Relaxed point defects in Cu2GeO3 (Cc)

Each is one defect in a periodic cell, named by the atoms that it adds and removes. Nearby atoms may have rearranged, and its site needn't be the most stable one. Unless it was free, the lattice is the bulk crystal's, which may come from another functional.

Sn in place of one Ge atom (Cu24Ge11O36Sn, charge -2), loosely relaxed in r2SCAN:
72
Lattice="-6.5816 -5.3235 -5.1159 -6.5816 5.3235 -5.1159 3.294 0 -10.2107" pbc="T T T"
Sn -8.208 1.29 -18.264
O -8.003 0.568 -16.246
O -5.147 -0.81 -15.859
Ge -8.896 -0.784 -15.498
O -5.198 2.891 -15.479
Ge -3.45 -0.855 -15.399
Cu -6.577 1.396 -15.232
Cu -3.715 -3.832 -15.005
Cu -5.855 -2.092 -14.671
Cu -2.992 3.099 -14.748
O -8.775 -0.445 -13.695
O -3.293 -0.446 -13.637
O -3.691 -4.727 -13.276
O -5.97 0.848 -13.344
O -6.208 -3 -13.072
O -3.324 2.319 -13.045
Ge -9.728 0.856 -12.882
O -0.163 -2.506 -12.837
Ge -4.285 0.865 -12.836
Cu -4.177 4.11 -12.796
Cu -1.667 -1.182 -12.732
Cu -7.446 -1.438 -12.636
Cu -1.133 2.139 -12.156
Cu -4.12 -3.356 -12.081
Cu -6.68 2.071 -12.103
O -9.564 0.386 -11.146
O -4.133 0.426 -11.079
O 1.406 0.382 -11.035
O -6.766 -0.933 -10.788
O -1.272 -0.765 -10.759
O -4.042 4.453 -10.737
O -4.147 -2.391 -10.465
O -6.965 2.949 -10.475
O -1.433 3.006 -10.514
Ge 0.419 -0.956 -10.268
Ge -10.482 -0.94 -10.281
Ge -5.079 -0.908 -10.286
Cu -5.51 -3.976 -10.058
Cu -8.25 1.394 -10.082
Cu -2.657 1.434 -10.127
Cu -1.992 -2.118 -9.637
Cu -7.437 -2.14 -9.499
Cu -4.66 3.213 -9.504
O -10.349 -0.466 -8.573
O 0.428 -0.598 -8.491
O -4.951 -0.447 -8.535
O -4.839 -4.521 -8.258
O -7.568 0.837 -8.259
O -2.17 0.763 -8.27
O -2.252 -2.96 -7.952
O -4.954 2.356 -7.889
O -7.75 -2.956 -7.837
Ge -0.472 0.786 -7.786
Ge -5.9 0.885 -7.731
Cu -3.474 -1.396 -7.594
Cu -9.05 -1.352 -7.486
Cu -6.271 3.965 -7.544
Cu -5.538 -3.213 -7.11
Cu -2.797 2.065 -7.056
Cu -8.204 2.156 -7.022
O -5.752 0.448 -5.975
O -0.324 0.44 -6.005
O -2.951 -0.736 -5.742
O -5.568 4.371 -5.734
O -5.862 -2.341 -5.501
O -2.963 2.891 -5.383
Ge -1.278 -0.871 -5.191
Cu -4.246 1.334 -5.005
Cu -3.556 -2.041 -4.465
O -1.076 -0.399 -3.448
O -3.734 0.809 -3.105
Ge -2.055 0.854 -2.557

Sn in place of one Ge atom (Cu24Ge11O36Sn, charge -1, atomic moments summing to 0.9 μB), loosely relaxed in r2SCAN:
72
Lattice="-6.5816 -5.3235 -5.1159 -6.5816 5.3235 -5.1159 3.294 0 -10.2107" pbc="T T T"
Sn -8.327 1.256 -18.026
O -7.974 0.504 -16.116
O -5.134 -0.857 -15.858
O -5.234 2.959 -15.525
Ge -8.881 -0.863 -15.406
Ge -3.433 -0.906 -15.423
Cu -6.538 1.427 -15.192
Cu -3.5 -3.949 -14.941
Cu -3.033 3.192 -14.707
Cu -5.829 -2.103 -14.635
O -3.251 -0.465 -13.669
O -8.795 -0.506 -13.617
O -3.667 -4.961 -13.31
O -5.925 0.851 -13.328
O -6.14 -2.998 -13.02
O -3.319 2.345 -13.049
Ge -9.731 0.841 -12.853
Ge -4.226 0.852 -12.868
Cu -1.593 -1.211 -12.786
Cu -4.559 3.99 -12.67
Cu -7.403 -1.406 -12.574
Cu -4.136 -3.391 -12.255
Cu -6.585 2.108 -12.091
Cu -1.162 2.113 -12.125
O -9.589 0.433 -11.098
O -4.098 0.409 -11.11
O 1.386 0.453 -11.023
O -6.748 -0.89 -10.756
O -1.278 -0.819 -10.804
O -4.001 4.4 -10.748
O -4.148 -2.419 -10.582
O -1.398 2.948 -10.455
O -6.912 2.959 -10.457
Ge -5.042 -0.923 -10.316
Ge 0.404 -0.879 -10.274
Ge -10.552 -0.858 -10.238
Cu -5.456 -3.923 -10.062
Cu -8.17 1.375 -10.086
Cu -2.693 1.402 -10.111
Cu -1.99 -2.132 -9.636
Cu -7.441 -2.1 -9.491
Cu -4.675 3.192 -9.502
O -4.903 -0.452 -8.565
O 0.363 -0.553 -8.491
O -10.446 -0.347 -8.534
O -4.831 -4.569 -8.269
O -7.555 0.833 -8.23
O -2.183 0.88 -8.226
O -2.239 -2.991 -7.966
O -4.985 2.368 -7.864
O -7.797 -2.902 -7.842
Ge -0.497 0.841 -7.732
Ge -5.871 0.854 -7.744
Cu -3.47 -1.443 -7.612
Cu -9.109 -1.283 -7.497
Cu -6.264 3.949 -7.536
Cu -5.556 -3.229 -7.17
Cu -8.229 2.14 -7.01
Cu -2.815 2.128 -6.967
O -5.732 0.393 -5.995
O -0.286 0.45 -5.971
O -2.896 -0.747 -5.794
O -5.643 4.495 -5.692
O -5.858 -2.408 -5.521
O -3.067 2.954 -5.308
Ge -1.243 -0.866 -5.166
Cu -4.336 1.397 -4.971
Cu -3.475 -2.011 -4.523
O -1.086 -0.381 -3.417
O -3.755 0.794 -3.094
O -3.493 -2.701 -2.809
Ge -2.071 0.893 -2.559

Ga in place of one Ge atom (Cu24GaGe11O36, charge -1), loosely relaxed in r2SCAN:
72
Lattice="-6.5816 -5.3235 -5.1159 -6.5816 5.3235 -5.1159 3.294 0 -10.2107" pbc="T T T"
Ga -8.089 0.872 -17.978
O -7.969 0.446 -16.15
O -5.117 -0.89 -15.867
O -5.262 2.945 -15.594
Ge -8.889 -0.866 -15.377
Ge -3.429 -0.901 -15.373
Cu -6.575 1.433 -15.236
Cu -3.797 -3.897 -15.127
Cu -3.035 3.198 -14.709
Cu -5.799 -2.128 -14.628
O -8.799 -0.455 -13.606
O -3.295 -0.417 -13.63
O -5.932 0.92 -13.359
O -3.288 -4.542 -13.314
O -6.151 -2.978 -12.999
O -0.577 -2.895 -13.008
O -3.308 2.405 -13.032
Ge -9.742 0.897 -12.852
Ge -4.249 0.932 -12.856
Cu -4.152 4.322 -12.77
Cu -1.905 -1.464 -12.66
Cu -7.437 -1.473 -12.619
Cu -3.897 -3.263 -12.097
Cu -6.653 2.07 -12.072
Cu -1.127 2.153 -12.084
O -9.613 0.434 -11.108
O -4.121 0.45 -11.105
O 1.383 0.445 -11.085
O -6.78 -0.847 -10.797
O -1.283 -0.799 -10.798
O -4.007 4.433 -10.737
O -4.174 -2.374 -10.474
O -6.927 2.926 -10.435
O -1.42 2.933 -10.402
Ge -10.539 -0.916 -10.302
Ge -5.085 -0.877 -10.321
Ge 0.408 -0.881 -10.304
Cu -5.454 -3.97 -10.095
Cu -8.226 1.391 -10.077
Cu -2.682 1.37 -10.088
Cu -1.977 -2.091 -9.598
Cu -7.439 -2.101 -9.549
Cu -4.691 3.198 -9.517
O -10.406 -0.499 -8.577
O -4.957 -0.433 -8.564
O 0.566 -0.46 -8.549
O -4.846 -4.463 -8.245
O -2.128 0.731 -8.228
O -7.63 0.784 -8.226
O -7.679 -2.928 -7.885
O -2.245 -2.933 -7.932
O -5.029 2.354 -7.888
Ge -0.43 0.815 -7.747
Ge -5.941 0.857 -7.741
Cu -3.499 -1.347 -7.573
Cu -8.992 -1.317 -7.532
Cu -6.307 3.931 -7.549
Cu -8.34 2.096 -7.054
Cu -5.517 -3.212 -7.009
Cu -2.808 2.04 -7.046
O -5.777 0.412 -5.991
O -0.282 0.396 -5.989
O -2.946 -0.82 -5.688
O -5.638 4.444 -5.726
O -5.798 -2.385 -5.354
O -3.035 2.916 -5.411
Ge -1.26 -0.9 -5.174
Cu -4.323 1.334 -5.007
Cu -3.582 -2.067 -4.421
O -1.107 -0.406 -3.436
O -3.727 0.932 -3.132
Ge -2.047 0.921 -2.615

Ga in place of one Ge atom (Cu24GaGe11O36, charge +1), loosely relaxed in r2SCAN:
72
Lattice="-6.5816 -5.3235 -5.1159 -6.5816 5.3235 -5.1159 3.294 0 -10.2107" pbc="T T T"
Ga -8.119 0.854 -17.952
O -7.991 0.479 -16.115
O -5.164 -0.795 -15.849
O -5.201 2.887 -15.649
Ge -8.899 -0.857 -15.361
Ge -3.465 -0.814 -15.378
Cu -6.474 1.374 -15.26
Cu -3.817 -3.849 -15.138
Cu -3.077 3.136 -14.741
Cu -5.819 -2.084 -14.645
O -8.846 -0.498 -13.578
O -3.305 -0.37 -13.626
O -3.321 -4.501 -13.325
O -6.002 0.84 -13.329
O -0.676 -2.878 -13.063
O -6.135 -2.973 -13.033
O -3.435 2.429 -13.033
Ge -9.767 0.854 -12.803
Ge -4.316 0.923 -12.827
Cu -3.984 4.361 -12.792
Cu -7.391 -1.441 -12.614
Cu -1.881 -1.343 -12.637
Cu -3.91 -3.227 -12.083
Cu -6.72 2.026 -12.069
Cu -1.124 2.11 -12.058
O -9.625 0.418 -11.055
O -4.128 0.437 -11.081
O 1.406 0.403 -11.071
O -6.772 -0.903 -10.771
O -1.238 -0.904 -10.766
O -4.009 4.469 -10.784
O -6.974 2.924 -10.453
O -4.168 -2.389 -10.428
O -1.457 2.931 -10.409
Ge -5.082 -0.884 -10.277
Ge 0.463 -0.945 -10.286
Ge -10.526 -0.947 -10.247
Cu -5.43 -3.932 -10.109
Cu -2.707 1.388 -10.079
Cu -8.257 1.414 -10.007
Cu -4.738 3.175 -9.645
Cu -7.426 -2.13 -9.506
Cu -1.95 -2.144 -9.548
O -10.425 -0.522 -8.52
O 0.596 -0.495 -8.541
O -4.949 -0.42 -8.525
O -4.897 -4.509 -8.188
O -7.626 0.777 -8.204
O -2.102 0.777 -8.234
O -5.06 2.401 -7.968
O -2.309 -2.959 -7.894
O -7.729 -2.945 -7.848
Ge -0.394 0.804 -7.777
Ge -5.939 0.899 -7.749
Cu -5.823 4.291 -7.683
Cu -8.977 -1.366 -7.512
Cu -3.514 -1.37 -7.535
Cu -8.665 2.096 -7.248
Cu -5.553 -3.184 -6.99
Cu -2.766 2.042 -7.008
O -0.251 0.409 -6.005
O -5.801 0.499 -5.979
O -2.948 -0.775 -5.668
O -5.615 4.378 -5.709
O -3.031 2.88 -5.361
O -5.866 -2.328 -5.348
Ge -1.247 -0.865 -5.188
Cu -4.281 1.309 -4.989
Cu -3.642 -2.049 -4.469
O -1.061 -0.408 -3.446
O -3.742 0.866 -3.087
Ge -2.044 0.861 -2.606

Ga in place of one Ge atom (Cu24GaGe11O36, atomic moments summing to 1 μB), relaxed in r2SCAN:
72
Lattice="-6.5816 -5.3235 -5.1159 -6.5816 5.3235 -5.1159 3.294 0 -10.2107" pbc="T T T"
Ga -8.061 0.893 -17.968
O -7.971 0.468 -16.139
O -5.118 -0.868 -15.872
O -5.259 2.939 -15.598
Ge -8.884 -0.857 -15.378
Ge -3.431 -0.885 -15.369
Cu -3.782 -3.936 -15.152
Cu -6.548 1.43 -15.229
Cu -3.053 3.168 -14.742
Cu -5.801 -2.107 -14.64
O -8.824 -0.47 -13.604
O -3.284 -0.388 -13.63
O -5.968 0.856 -13.353
O -3.275 -4.501 -13.314
O -3.399 2.43 -13.05
O -6.143 -2.961 -13.015
O -0.567 -2.87 -13.005
Ge -4.283 0.923 -12.85
Ge -9.761 0.885 -12.848
Cu -3.992 4.372 -12.779
Cu -1.856 -1.4 -12.66
Cu -7.414 -1.445 -12.624
Cu -3.878 -3.234 -12.078
Cu -6.693 2.031 -12.085
Cu -1.119 2.145 -12.086
O -9.619 0.432 -11.103
O 1.389 0.429 -11.097
O -4.127 0.453 -11.1
O -6.782 -0.854 -10.791
O -1.282 -0.809 -10.777
O -4.002 4.454 -10.765
O -4.172 -2.367 -10.455
O -6.933 2.925 -10.46
O -1.434 2.935 -10.419
Ge -10.542 -0.917 -10.302
Ge -5.089 -0.87 -10.308
Ge 0.413 -0.885 -10.295
Cu -5.441 -3.947 -10.101
Cu -8.236 1.397 -10.071
Cu -2.672 1.365 -10.104
Cu -1.965 -2.093 -9.571
Cu -4.708 3.197 -9.567
Cu -7.442 -2.1 -9.54
O -10.418 -0.496 -8.574
O -4.954 -0.43 -8.553
O 0.597 -0.452 -8.55
O -4.869 -4.455 -8.233
O -7.625 0.787 -8.235
O -2.106 0.758 -8.239
O -7.7 -2.929 -7.882
O -2.266 -2.943 -7.921
O -5.028 2.363 -7.92
Ge -0.407 0.824 -7.761
Ge -5.937 0.867 -7.746
Cu -3.505 -1.353 -7.561
Cu -6.275 3.939 -7.575
Cu -8.992 -1.322 -7.537
Cu -8.347 2.106 -7.076
Cu -5.527 -3.204 -6.989
Cu -2.786 2.044 -7.041
O -5.772 0.419 -5.993
O -0.262 0.408 -6
O -2.938 -0.812 -5.688
O -5.645 4.435 -5.725
O -3.054 2.905 -5.404
O -5.822 -2.39 -5.326
Ge -1.243 -0.886 -5.195
Cu -4.31 1.33 -5.018
Cu -3.569 -2.06 -4.425
O -1.098 -0.412 -3.449
O -3.738 0.908 -3.125
Ge -2.048 0.905 -2.631

Pb in place of one Ge atom (Cu24Ge11O36Pb), loosely relaxed in r2SCAN:
72
Lattice="-6.5816 -5.3235 -5.1159 -6.5816 5.3235 -5.1159 3.294 0 -10.2107" pbc="T T T"
Pb -7.999 1.308 -18.323
O -8.041 0.572 -16.096
O -5.134 -0.789 -15.831
O -5.11 2.769 -15.576
Ge -8.956 -0.766 -15.401
Cu -6.471 1.375 -15.361
Ge -3.442 -0.852 -15.346
Cu -4.042 -3.917 -15.081
Cu -3.132 3.042 -14.803
Cu -5.884 -2.077 -14.683
O -8.902 -0.533 -13.584
O -3.359 -0.343 -13.616
O -6.045 0.783 -13.379
O -3.6 -4.548 -13.309
O -6.245 -3.044 -13.139
O -3.453 2.42 -13.029
Ge -9.773 0.831 -12.779
Ge -4.392 0.948 -12.8
Cu -4.007 4.301 -12.835
Cu -7.457 -1.52 -12.617
Cu -1.877 -0.964 -12.548
O -0.033 -1.744 -12.377
Cu -1.128 2.312 -12.179
Cu -6.775 1.945 -12.104
Cu -4.038 -3.319 -12.019
O 1.384 0.33 -11.192
O -4.142 0.45 -11.076
O -9.645 0.356 -11.036
O -6.767 -0.912 -10.801
O -4.083 4.53 -10.786
Ge 0.39 -1.11 -10.577
O -1.415 -0.714 -10.603
O -6.992 2.838 -10.475
O -1.546 3.009 -10.496
O -4.17 -2.407 -10.42
Ge -10.465 -1.124 -10.317
Ge -5.071 -0.901 -10.313
Cu -2.1 1.127 -10.231
Cu -5.407 -4.178 -10.086
Cu -8.232 1.23 -9.951
Cu -4.804 3.281 -9.586
Cu -7.427 -2.116 -9.507
Cu -2.037 -2.098 -9.473
O 0.58 -0.625 -8.764
O -10.47 -0.841 -8.571
O -4.975 -0.497 -8.539
O -2.114 0.614 -8.278
O -4.885 -4.437 -8.165
O -7.591 0.74 -8.134
Ge -0.361 0.657 -7.962
O -5.018 2.359 -7.977
O -2.274 -3.002 -7.831
O -7.643 -2.891 -7.827
Ge -5.877 0.857 -7.754
Cu -6.141 4.244 -7.613
Cu -3.562 -1.41 -7.494
Cu -9.019 -1.19 -7.411
Cu -8.586 2.194 -7.444
Cu -2.748 1.921 -7.114
Cu -5.564 -3.212 -6.898
O -0.177 0.292 -6.183
O -5.757 0.414 -5.993
O -5.551 4.203 -5.779
O -2.913 -0.823 -5.684
O -2.878 2.781 -5.487
O -5.954 -2.423 -5.251
Ge -1.183 -0.911 -5.312
Cu -4.211 1.182 -5.069
Cu -3.443 -1.555 -4.036
O -0.969 -0.281 -3.611
O -3.656 1.09 -3.175
Ge -1.97 0.93 -2.676

Pb in place of one Ge atom (Cu24Ge11O36Pb, charge -2), loosely relaxed in r2SCAN:
72
Lattice="-6.5816 -5.3235 -5.1159 -6.5816 5.3235 -5.1159 3.294 0 -10.2107" pbc="T T T"
Pb -7.763 1.522 -18.038
O -5.264 -0.875 -15.886
O -8.059 0.534 -15.946
O -5.184 2.808 -15.549
Cu -6.488 1.433 -15.389
Ge -8.919 -0.86 -15.311
Ge -3.618 -0.886 -15.301
Cu -4.085 -4.254 -14.844
Cu -3.174 3.128 -14.806
Cu -5.936 -2.15 -14.653
O -3.359 -0.406 -13.574
O -8.905 -0.578 -13.492
O -5.995 0.72 -13.412
O -3.317 -4.48 -13.178
O -6.229 -3.078 -13.046
O -3.444 2.392 -13.042
Cu -1.536 -0.821 -12.937
Ge -9.772 0.838 -12.775
Ge -4.367 0.924 -12.771
Cu -3.859 4.344 -12.794
Cu -7.491 -1.607 -12.543
Cu -6.758 1.907 -12.168
Cu -1.166 2.244 -12.097
Cu -3.944 -3.331 -11.901
O -9.665 0.407 -11.022
O -4.178 0.436 -11.03
O 1.314 0.487 -11.046
O -6.827 -0.932 -10.701
O -1.41 -0.847 -10.704
O -4.028 4.385 -10.711
Ge 0.387 -1.04 -10.549
O -6.875 2.741 -10.486
O -1.479 2.924 -10.378
O -4.224 -2.403 -10.333
Ge -10.538 -0.994 -10.209
Ge -5.121 -0.896 -10.249
Cu -2.195 1.009 -10.248
Cu -5.515 -4.061 -10.062
Cu -8.127 1.079 -10.037
Cu -7.466 -2.249 -9.485
Cu -2.03 -2.143 -9.493
Cu -4.715 3.137 -9.514
O 0.521 -0.633 -8.71
O -10.394 -0.598 -8.499
O -5.001 -0.493 -8.479
O -4.869 -4.438 -8.174
O -2.143 0.614 -8.182
O -7.6 0.903 -8.143
O -7.781 -3.141 -7.87
Ge -0.388 0.641 -7.882
O -4.95 2.301 -7.856
O -2.243 -3.014 -7.838
Ge -5.916 0.85 -7.683
Cu -9.013 -1.565 -7.564
Cu -8.38 2.548 -7.634
Cu -6.058 4.097 -7.606
Cu -3.34 -1.166 -7.526
Cu -5.723 -3.264 -6.961
Cu -2.79 1.913 -6.987
O -0.146 0.229 -6.13
O -5.892 0.393 -5.93
O -5.608 4.388 -5.717
O -2.769 -0.852 -5.593
O -3.036 2.858 -5.414
O -6.038 -2.43 -5.278
Cu -4.232 -1.907 -5.227
Ge -1.07 -1.019 -5.218
Cu -4.465 1.382 -4.997
O -0.801 -0.315 -3.592
O -3.752 1.102 -3.184
Ge -2.111 0.6 -2.658
O -2.908 -1.211 -2.337

Pb in place of one Ge atom (Cu24Ge11O36Pb, charge -1, atomic moments summing to 1 μB), loosely relaxed in r2SCAN:
72
Lattice="-6.5816 -5.3235 -5.1159 -6.5816 5.3235 -5.1159 3.294 0 -10.2107" pbc="T T T"
Pb -7.769 1.51 -18.032
O -5.255 -0.885 -15.895
O -8.046 0.527 -15.95
O -5.176 2.814 -15.543
Cu -6.482 1.441 -15.393
Ge -8.906 -0.857 -15.299
Ge -3.606 -0.866 -15.319
Cu -4.063 -4.222 -14.845
Cu -3.161 3.096 -14.796
Cu -5.908 -2.161 -14.659
O -3.361 -0.399 -13.588
O -8.917 -0.58 -13.488
O -6.013 0.715 -13.418
O -3.352 -4.517 -13.162
O -6.227 -3.072 -13.057
O -3.462 2.385 -13.035
Cu -1.545 -0.82 -12.929
Ge -9.777 0.844 -12.769
Ge -4.386 0.909 -12.776
Cu -3.879 4.32 -12.774
Cu -7.479 -1.597 -12.549
Cu -6.764 1.907 -12.17
Cu -1.162 2.24 -12.096
Cu -3.956 -3.344 -11.893
O -9.671 0.408 -11.016
O -4.182 0.43 -11.039
O 1.324 0.49 -11.037
O -6.83 -0.942 -10.703
O -1.408 -0.833 -10.695
O -4.006 4.391 -10.745
Ge 0.391 -1.035 -10.542
O -6.874 2.746 -10.487
O -1.491 2.915 -10.382
O -4.225 -2.406 -10.33
Ge -5.123 -0.899 -10.25
Ge -10.53 -0.998 -10.207
Cu -2.192 1.008 -10.237
Cu -5.525 -4.06 -10.046
Cu -8.127 1.077 -10.034
Cu -7.462 -2.26 -9.484
Cu -2.035 -2.136 -9.489
Cu -4.729 3.149 -9.542
O 0.542 -0.622 -8.703
O -10.408 -0.615 -8.488
O -5 -0.48 -8.486
O -4.877 -4.452 -8.167
O -2.132 0.63 -8.2
O -7.601 0.911 -8.141
O -7.791 -3.138 -7.864
Ge -0.379 0.644 -7.874
O -4.945 2.323 -7.872
O -2.251 -3.009 -7.836
Ge -5.91 0.871 -7.7
Cu -9.019 -1.576 -7.57
Cu -8.387 2.55 -7.631
Cu -6.05 4.117 -7.591
Cu -3.345 -1.148 -7.524
Cu -5.724 -3.26 -6.968
Cu -2.781 1.928 -7.004
O -0.151 0.234 -6.122
O -5.881 0.411 -5.942
O -5.611 4.366 -5.692
O -2.777 -0.848 -5.594
O -3.032 2.852 -5.418
O -6.047 -2.427 -5.284
Cu -4.238 -1.909 -5.226
Ge -1.079 -1.019 -5.215
Cu -4.408 1.343 -5.027
O -0.806 -0.32 -3.586
O -3.755 1.101 -3.181
Ge -2.113 0.593 -2.65
O -2.918 -1.211 -2.327

Rh in place of one Ge atom (Cu24Ge11O36Rh, charge -1, atomic moments summing to 4 μB), loosely relaxed in r2SCAN:
72
Lattice="-6.5816 -5.3235 -5.1159 -6.5816 5.3235 -5.1159 3.294 0 -10.2107" pbc="T T T"
O -8.047 0.658 -16.079
O -5.075 -0.982 -15.801
O -5.228 2.94 -15.49
Ge -8.823 -0.766 -15.414
Cu -3.31 -3.963 -15.069
Cu -6.594 1.416 -15.147
Cu -3.1 3.157 -14.872
Cu -5.781 -2.177 -14.542
O -3.253 -0.516 -13.671
O -8.792 -0.515 -13.587
O -3.537 -4.694 -13.323
O -5.926 0.845 -13.312
O -3.295 2.302 -13.156
Rh -1.712 -3.82 -13.062
O -6.13 -3.036 -12.914
Ge -9.734 0.844 -12.856
Ge -4.219 0.828 -12.885
Cu -1.532 -1.249 -12.802
Cu -3.886 4.172 -12.781
Cu -7.403 -1.445 -12.56
Cu -4.053 -3.282 -12.209
Cu -1.191 2.125 -12.085
Cu -6.652 2.006 -12.019
O -4.058 0.419 -11.115
O -9.631 0.482 -11.091
O 1.408 0.446 -11.009
O -1.233 -0.837 -10.782
O -3.95 4.408 -10.771
O -6.74 -0.847 -10.734
O -4.191 -2.41 -10.514
O -6.925 2.863 -10.382
O -1.37 3.008 -10.43
Ge -5.028 -0.879 -10.289
Ge 0.437 -0.88 -10.214
Ge -10.576 -0.807 -10.188
Cu -5.484 -3.95 -10.088
Cu -8.047 1.032 -10.062
Cu -2.675 1.469 -10.079
Cu -1.979 -2.135 -9.622
Cu -7.523 -2.097 -9.541
Cu -4.654 3.196 -9.54
O 0.469 -0.545 -8.45
O -10.468 -0.371 -8.503
O -4.873 -0.41 -8.544
O -4.824 -4.608 -8.251
O -7.522 0.83 -8.17
O -2.147 0.855 -8.186
O -2.284 -2.966 -7.949
O -8.01 -2.911 -7.906
O -4.949 2.404 -7.866
Cu -6.03 -3.209 -7.719
Ge -0.46 0.772 -7.678
Ge -5.834 0.893 -7.707
Cu -3.356 -1.275 -7.591
Cu -6.16 4.045 -7.564
Cu -9.253 -1.026 -7.277
Cu -8.32 2.129 -7.003
Cu -2.798 2.139 -6.962
O -5.728 0.436 -5.95
O -0.354 0.361 -5.915
O -5.785 -2.403 -5.826
O -5.66 4.589 -5.687
O -2.964 -1.029 -5.629
O -3.097 2.996 -5.329
Ge -6.649 -0.961 -5.227
Ge -1.293 -0.991 -5.122
Cu -4.353 1.49 -4.895
Cu -4.058 -2.419 -4.697
O -1.158 -0.467 -3.385
O -3.85 0.724 -3.035
O -3.409 -2.602 -2.881
Ge -2.145 0.816 -2.55

Rh in place of one Ge atom (Cu24Ge11O36Rh, charge +1), loosely relaxed in r2SCAN:
72
Lattice="-6.5816 -5.3235 -5.1159 -6.5816 5.3235 -5.1159 3.294 0 -10.2107" pbc="T T T"
Rh -8.476 1.096 -18.103
O -7.939 0.596 -16.143
O -5.122 -0.882 -15.842
O -5.222 2.982 -15.61
Ge -3.418 -0.922 -15.414
Ge -8.849 -0.773 -15.449
Cu -6.535 1.413 -15.158
Cu -3.436 -4.037 -15.017
Cu -3.076 3.203 -14.736
Cu -5.845 -2.1 -14.607
O -8.773 -0.438 -13.653
O -3.254 -0.512 -13.644
O -3.707 -4.886 -13.322
O -5.888 0.914 -13.339
O -3.293 2.355 -13.073
O -6.137 -3.014 -13.002
O -0.43 -2.885 -12.854
Ge -9.709 0.894 -12.868
Ge -4.189 0.857 -12.872
Cu -4.49 4.041 -12.676
Cu -1.866 -1.611 -12.642
Cu -7.437 -1.396 -12.589
Cu -4.124 -3.365 -12.277
Cu -6.582 2.112 -12.066
Cu -1.11 2.169 -12.106
O -4.058 0.42 -11.115
O -9.595 0.456 -11.115
O 1.421 0.5 -11.049
O -1.262 -0.847 -10.853
O -6.721 -0.877 -10.801
O -3.985 4.443 -10.756
O -4.139 -2.423 -10.618
O -1.41 3.004 -10.461
O -6.903 2.92 -10.414
Ge -5.019 -0.912 -10.343
Ge -10.561 -0.836 -10.26
Ge 0.427 -0.846 -10.339
Cu -5.391 -3.991 -10.128
Cu -8.165 1.324 -10.068
Cu -2.688 1.489 -10.092
Cu -1.942 -2.091 -9.599
Cu -7.431 -2.042 -9.512
Cu -4.659 3.208 -9.515
O -4.896 -0.462 -8.582
O 0.41 -0.54 -8.548
O -10.48 -0.416 -8.528
O -4.81 -4.489 -8.284
O -7.587 0.776 -8.199
O -2.185 0.834 -8.212
O -2.219 -2.927 -7.938
O -7.769 -2.828 -7.864
O -5.036 2.365 -7.885
Ge -5.882 0.829 -7.758
Ge -0.488 0.811 -7.752
Cu -3.416 -1.323 -7.55
Cu -9.099 -1.174 -7.479
Cu -6.224 3.979 -7.544
Cu -5.547 -3.208 -7.135
Cu -8.398 2.1 -7.089
Cu -2.828 2.125 -6.995
O -5.748 0.396 -5.993
O -0.282 0.404 -5.995
O -5.672 4.532 -5.681
O -2.911 -0.944 -5.63
O -5.838 -2.43 -5.466
O -3.105 2.964 -5.358
Ge -1.214 -0.892 -5.142
Cu -4.339 1.385 -4.965
Cu -3.446 -2.144 -4.292
O -1.061 -0.354 -3.413
O -3.717 0.9 -3.107
Ge -2.033 0.96 -2.595

Rh in place of one Ge atom (Cu24Ge11O36Rh, charge -3), loosely relaxed in r2SCAN:
72
Lattice="-6.5816 -5.3235 -5.1159 -6.5816 5.3235 -5.1159 3.294 0 -10.2107" pbc="T T T"
Rh -8.096 0.557 -17.167
O -5.1 -1.093 -15.829
O -5.27 2.97 -15.794
Ge -8.708 -1.06 -15.658
Ge -3.417 -0.98 -15.358
O -8.585 1.395 -15.339
Cu -6.692 1.688 -15.281
Cu -2.972 3.364 -14.675
Cu -5.798 -2.306 -14.573
Cu -3.131 -3.76 -14.434
O -8.717 -0.689 -13.771
O -3.389 -0.435 -13.634
O -5.901 1.061 -13.473
Ge -9.362 0.927 -13.25
O -3.137 2.352 -13.125
O -3.382 -4.886 -12.999
O -0.875 -2.889 -12.993
O -6.194 -3.106 -12.92
Ge -4.246 1.021 -12.903
Cu -2.019 -1.434 -12.663
Cu -7.467 -1.59 -12.595
Cu -4.667 4.18 -12.463
Cu -1.044 2.026 -12.109
Cu -6.577 2.22 -12.133
Cu -4.002 -3.442 -11.995
O -9.508 0.474 -11.373
O -4.201 0.522 -11.148
O 1.462 0.513 -11.11
O -6.874 -0.703 -10.823
O -1.208 -0.487 -10.836
O -3.898 3.921 -10.719
O -4.316 -2.277 -10.563
Ge 0.481 -0.829 -10.419
Ge -10.453 -0.707 -10.381
O -1.297 2.664 -10.356
O -6.893 2.822 -10.365
Ge -5.179 -0.788 -10.342
Cu -2.236 -1.988 -10.189
Cu -8.2 1.237 -10.093
Cu -2.612 1.171 -10.128
Cu -5.426 -4.572 -10.042
Cu -7.539 -1.965 -9.553
Cu -4.608 3.074 -9.274
O 0.499 -0.549 -8.598
O -10.384 -0.367 -8.644
O -4.912 -0.376 -8.572
O -4.53 -4.302 -8.43
O -7.564 0.714 -8.165
O -2.213 0.655 -8.148
O -7.504 -2.962 -7.989
O -2.004 -2.839 -7.838
Cu -3.327 -1.398 -7.81
Ge -0.498 0.703 -7.746
Ge -5.904 0.848 -7.662
Cu -8.994 1.851 -7.653
O -5.125 2.413 -7.638
Cu -6.189 4.266 -7.499
Cu -9.219 -0.928 -7.291
Cu -5.399 -3.201 -7.164
Cu -2.822 2.03 -6.99
O -0.344 0.218 -6.005
O -5.79 0.375 -5.918
O -2.978 -1.003 -5.723
O -5.592 4.629 -5.697
O -5.786 -2.456 -5.451
O -3.057 3.037 -5.433
Ge -1.326 -1.069 -5.134
Cu -4.394 1.534 -5.003
Cu -3.638 -2.186 -4.41
O -1.113 -0.449 -3.443
O -3.609 0.946 -3.254
Ge -1.958 0.972 -2.634
